Relaxed surfaces of Nb4CoSi (P4/mcc)

Miller indices refer to the conventional cell with roughly a = 6.2 Å, c = 5.0 Å. A slab's termination, or an adsorbate's site, needn't be the most stable one. Unless it was free, the lattice is the bulk crystal's, which may come from another functional.

A (100) slab (8 Co, 32 Nb and 8 Si atoms), relaxed in RPBE:
48
Lattice="5.0423 0 0 0 12.4757 0 0 0 27.2557" pbc="T T F"
Si 1.261 9.357 7.448
Si 3.782 9.357 7.448
Nb 2.521 7.25 8.505
Nb 0 11.463 8.505
Nb 2.521 1.042 8.594
Nb 0 5.196 8.594
Nb 0 2.173 9.55
Nb 2.521 4.065 9.55
Nb 0 8.297 9.562
Nb 2.521 10.417 9.562
Co 1.257 0.046 10.488
Co 3.785 0.046 10.488
Co 1.264 6.192 10.488
Co 3.778 6.192 10.488
Nb 2.521 8.336 11.445
Nb 0 10.377 11.445
Nb 2.521 2.126 11.474
Nb 0 4.112 11.474
Nb 0 0.96 12.606
Nb 2.521 5.278 12.606
Nb 0 7.184 12.565
Nb 2.521 11.53 12.565
Si 1.261 3.119 13.65
Si 3.782 3.119 13.65
Si 1.261 9.357 13.606
Si 3.782 9.357 13.606
Nb 2.521 7.198 14.649
Nb 0 11.516 14.649
Nb 2.521 0.946 14.691
Nb 0 5.292 14.691
Nb 0 2.098 15.811
Nb 2.521 4.139 15.811
Nb 0 8.364 15.782
Nb 2.521 10.35 15.782
Co 1.264 6.284 16.768
Co 3.778 6.284 16.768
Co 1.257 12.43 16.768
Co 3.785 12.43 16.768
Nb 2.521 2.059 17.694
Nb 0 4.179 17.694
Nb 2.521 8.411 17.705
Nb 0 10.303 17.705
Nb 0 7.28 18.662
Nb 2.521 11.434 18.662
Nb 0 1.012 18.75
Nb 2.521 5.226 18.75
Si 1.261 3.119 19.808
Si 3.782 3.119 19.808

A (100) slab with N added as an adsorbate (16 Co, 1 N, 64 Nb and 16 Si atoms), relaxed in RPBE with the first 52 atoms held:
97
Lattice="10.0846 0 0 0 12.4757 0 0 0 27.2557" pbc="T T F"
Si 1.261 9.357 6.198
Si 3.782 9.357 6.198
Si 6.303 9.357 6.198
Si 8.824 9.357 6.198
Nb 2.521 1.042 7.344
Nb 7.563 1.042 7.344
Nb 0 5.196 7.344
Nb 5.042 5.196 7.344
Nb 2.521 7.25 7.255
Nb 7.563 7.25 7.255
Nb 0 11.463 7.255
Nb 5.042 11.463 7.255
Nb 0 2.173 8.3
Nb 5.042 2.173 8.3
Nb 2.521 4.065 8.3
Nb 7.563 4.065 8.3
Nb 0 8.297 8.312
Nb 5.042 8.297 8.312
Nb 2.521 10.417 8.312
Nb 7.563 10.417 8.312
Co 1.257 0.046 9.238
Co 3.785 0.046 9.238
Co 6.3 0.046 9.238
Co 8.827 0.046 9.238
Co 1.264 6.192 9.238
Co 3.778 6.192 9.238
Co 6.306 6.192 9.238
Co 8.821 6.192 9.238
Nb 2.521 2.126 10.224
Nb 7.563 2.126 10.224
Nb 0 4.112 10.224
Nb 5.042 4.112 10.224
Nb 2.521 8.336 10.195
Nb 7.563 8.336 10.195
Nb 0 10.377 10.195
Nb 5.042 10.377 10.195
Nb 0 7.184 11.315
Nb 5.042 7.184 11.315
Nb 2.521 11.53 11.315
Nb 7.563 11.53 11.315
Nb 0 0.96 11.356
Nb 5.042 0.96 11.356
Nb 2.521 5.278 11.356
Nb 7.563 5.278 11.356
Si 1.261 3.119 12.4
Si 3.782 3.119 12.4
Si 6.303 3.119 12.4
Si 8.824 3.119 12.4
Si 1.261 9.357 12.356
Si 3.782 9.357 12.356
Si 6.303 9.357 12.356
Si 8.824 9.357 12.356
Nb 7.565 0.95 13.417
Nb 5.041 5.288 13.417
Nb 2.509 7.193 13.418
Nb 7.58 7.194 13.412
Nb 0.012 11.52 13.418
Nb 5.026 11.519 13.412
Nb 2.51 0.937 13.451
Nb 0.011 5.301 13.451
Nb 5.052 8.338 14.515
Nb 10.08 8.363 14.524
Nb 2.525 10.35 14.524
Nb 7.554 10.375 14.515
Nb 0.014 2.081 14.553
Nb 5.02 2.058 14.55
Nb 2.507 4.157 14.553
Nb 7.586 4.18 14.55
Co 8.801 0.005 15.507
Co 3.805 6.233 15.507
Co 6.309 6.266 15.498
Co 6.297 12.447 15.498
Co 1.272 6.298 15.604
Co 8.827 6.312 15.611
Co 1.249 12.416 15.604
Co 3.778 12.401 15.611
Nb 2.525 2.038 16.425
Nb 7.556 2.108 16.391
Nb 5.05 4.13 16.391
Nb 10.081 4.2 16.425
Nb 2.652 8.396 16.45
Nb 7.486 8.405 16.455
Nb 5.12 10.309 16.455
Nb 9.954 10.318 16.45
Nb 5.106 7.237 17.445
Nb 7.5 11.476 17.445
Nb 5.069 1.001 17.487
Nb 10.051 1.013 17.481
Nb 2.554 5.225 17.481
Nb 7.536 5.237 17.487
Nb 0.099 7.63 17.455
Nb 2.422 11.083 17.455
N 1.261 9.357 17.746
Si 1.261 3.119 18.536
Si 3.789 3.096 18.535
Si 6.303 3.119 18.547
Si 8.817 3.142 18.535

A (100) slab with N added as an adsorbate (16 Co, 1 N, 64 Nb and 16 Si atoms), relaxed in RPBE with the first 52 atoms held:
97
Lattice="10.0846 0 0 0 12.4757 0 0 0 27.2557" pbc="T T F"
Si 1.261 9.357 6.198
Si 3.782 9.357 6.198
Si 6.303 9.357 6.198
Si 8.824 9.357 6.198
Nb 2.521 1.042 7.344
Nb 7.563 1.042 7.344
Nb 0 5.196 7.344
Nb 5.042 5.196 7.344
Nb 2.521 7.25 7.255
Nb 7.563 7.25 7.255
Nb 0 11.463 7.255
Nb 5.042 11.463 7.255
Nb 0 2.173 8.3
Nb 5.042 2.173 8.3
Nb 2.521 4.065 8.3
Nb 7.563 4.065 8.3
Nb 0 8.297 8.312
Nb 5.042 8.297 8.312
Nb 2.521 10.417 8.312
Nb 7.563 10.417 8.312
Co 1.257 0.046 9.238
Co 3.785 0.046 9.238
Co 6.3 0.046 9.238
Co 8.827 0.046 9.238
Co 1.264 6.192 9.238
Co 3.778 6.192 9.238
Co 6.306 6.192 9.238
Co 8.821 6.192 9.238
Nb 2.521 2.126 10.224
Nb 7.563 2.126 10.224
Nb 0 4.112 10.224
Nb 5.042 4.112 10.224
Nb 2.521 8.336 10.195
Nb 7.563 8.336 10.195
Nb 0 10.377 10.195
Nb 5.042 10.377 10.195
Nb 0 7.184 11.315
Nb 5.042 7.184 11.315
Nb 2.521 11.53 11.315
Nb 7.563 11.53 11.315
Nb 0 0.96 11.356
Nb 5.042 0.96 11.356
Nb 2.521 5.278 11.356
Nb 7.563 5.278 11.356
Si 1.261 3.119 12.4
Si 3.782 3.119 12.4
Si 6.303 3.119 12.4
Si 8.824 3.119 12.4
Si 1.261 9.357 12.356
Si 3.782 9.357 12.356
Si 6.303 9.357 12.356
Si 8.824 9.357 12.356
Nb 2.53 0.947 13.419
Nb 7.554 0.947 13.419
Nb 0 5.277 13.396
Nb 2.521 7.212 13.42
Nb 7.564 7.212 13.42
Nb 0 11.51 13.399
Nb 5.042 11.512 13.386
Nb 5.042 5.307 13.461
Nb 0 2.065 14.525
Nb 5.042 2.111 14.549
Nb 2.545 4.157 14.539
Nb 7.54 4.157 14.539
Nb 5.042 8.414 14.543
Nb 0 8.276 14.561
Nb 2.513 10.32 14.567
Nb 7.571 10.32 14.567
Co 1.274 6.188 15.458
Co 8.811 6.188 15.458
Co 3.787 12.447 15.482
Co 6.298 12.447 15.482
Co 1.277 12.46 15.505
Co 8.807 12.46 15.505
Co 3.774 6.347 15.615
Co 6.311 6.347 15.615
Nb 0 4.038 16.316
Nb 2.524 2.075 16.441
Nb 7.561 2.075 16.441
Nb 5.042 10.315 16.426
Nb 5.042 4.203 16.456
Nb 0 10.459 16.49
Nb 2.203 8.378 16.552
Nb 7.882 8.378 16.552
N 0 8.461 16.995
Nb 5.042 7.485 17.308
Nb 2.564 11.509 17.408
Nb 7.521 11.509 17.408
Nb 0 1.048 17.52
Nb 5.042 0.988 17.488
Nb 2.538 5.161 17.477
Nb 7.546 5.161 17.477
Nb 0 6.537 17.685
Si 3.8 3.086 18.568
Si 6.285 3.086 18.568
Si 1.246 3.151 18.556
Si 8.838 3.151 18.556

A (100) slab (16 Co, 64 Nb and 16 Si atoms), relaxed in RPBE with the first 52 atoms held:
96
Lattice="10.0846 0 0 0 12.4757 0 0 0 27.2557" pbc="T T F"
Si 1.261 9.357 6.198
Si 3.782 9.357 6.198
Si 6.303 9.357 6.198
Si 8.824 9.357 6.198
Nb 2.521 1.042 7.344
Nb 7.563 1.042 7.344
Nb 0 5.196 7.344
Nb 5.042 5.196 7.344
Nb 2.521 7.25 7.255
Nb 7.563 7.25 7.255
Nb 0 11.463 7.255
Nb 5.042 11.463 7.255
Nb 0 2.173 8.3
Nb 5.042 2.173 8.3
Nb 2.521 4.065 8.3
Nb 7.563 4.065 8.3
Nb 0 8.297 8.312
Nb 5.042 8.297 8.312
Nb 2.521 10.417 8.312
Nb 7.563 10.417 8.312
Co 1.257 0.046 9.238
Co 3.785 0.046 9.238
Co 6.3 0.046 9.238
Co 8.827 0.046 9.238
Co 1.264 6.192 9.238
Co 3.778 6.192 9.238
Co 6.306 6.192 9.238
Co 8.821 6.192 9.238
Nb 2.521 2.126 10.224
Nb 7.563 2.126 10.224
Nb 0 4.112 10.224
Nb 5.042 4.112 10.224
Nb 2.521 8.336 10.195
Nb 7.563 8.336 10.195
Nb 0 10.377 10.195
Nb 5.042 10.377 10.195
Nb 0 7.184 11.315
Nb 5.042 7.184 11.315
Nb 2.521 11.53 11.315
Nb 7.563 11.53 11.315
Nb 0 0.96 11.356
Nb 5.042 0.96 11.356
Nb 2.521 5.278 11.356
Nb 7.563 5.278 11.356
Si 1.261 3.119 12.4
Si 3.782 3.119 12.4
Si 6.303 3.119 12.4
Si 8.824 3.119 12.4
Si 1.261 9.357 12.356
Si 3.782 9.357 12.356
Si 6.303 9.357 12.356
Si 8.824 9.357 12.356
Nb 2.521 0.941 13.446
Nb 7.563 0.95 13.429
Nb 0 5.297 13.446
Nb 5.042 5.287 13.429
Nb 2.512 7.195 13.397
Nb 7.57 7.203 13.405
Nb 0.009 11.518 13.397
Nb 5.035 11.511 13.405
Nb 5.042 8.345 14.526
Nb 0.004 8.386 14.535
Nb 2.517 10.327 14.535
Nb 7.564 10.369 14.526
Nb 0.006 2.101 14.557
Nb 5.039 2.086 14.556
Nb 2.515 4.137 14.557
Nb 7.567 4.152 14.556
Co 3.781 6.262 15.487
Co 6.304 6.275 15.494
Co 6.301 12.439 15.494
Co 8.824 12.452 15.487
Co 1.267 6.291 15.555
Co 8.817 6.3 15.553
Co 1.254 12.422 15.555
Co 3.789 12.414 15.553
Nb 2.523 2.046 16.434
Nb 7.562 2.08 16.431
Nb 5.043 4.158 16.431
Nb 10.082 4.192 16.434
Nb 2.625 8.398 16.445
Nb 9.981 10.315 16.445
Nb 7.481 8.418 16.473
Nb 5.125 10.296 16.473
Nb 10.08 7.345 17.35
Nb 2.526 11.369 17.35
Nb 5.09 0.997 17.502
Nb 10.036 1.024 17.492
Nb 2.57 5.214 17.492
Nb 7.516 5.241 17.502
Nb 5.048 7.27 17.462
Nb 7.558 11.443 17.462
Si 1.261 3.119 18.54
Si 3.784 3.078 18.552
Si 6.303 3.119 18.562
Si 8.822 3.16 18.552
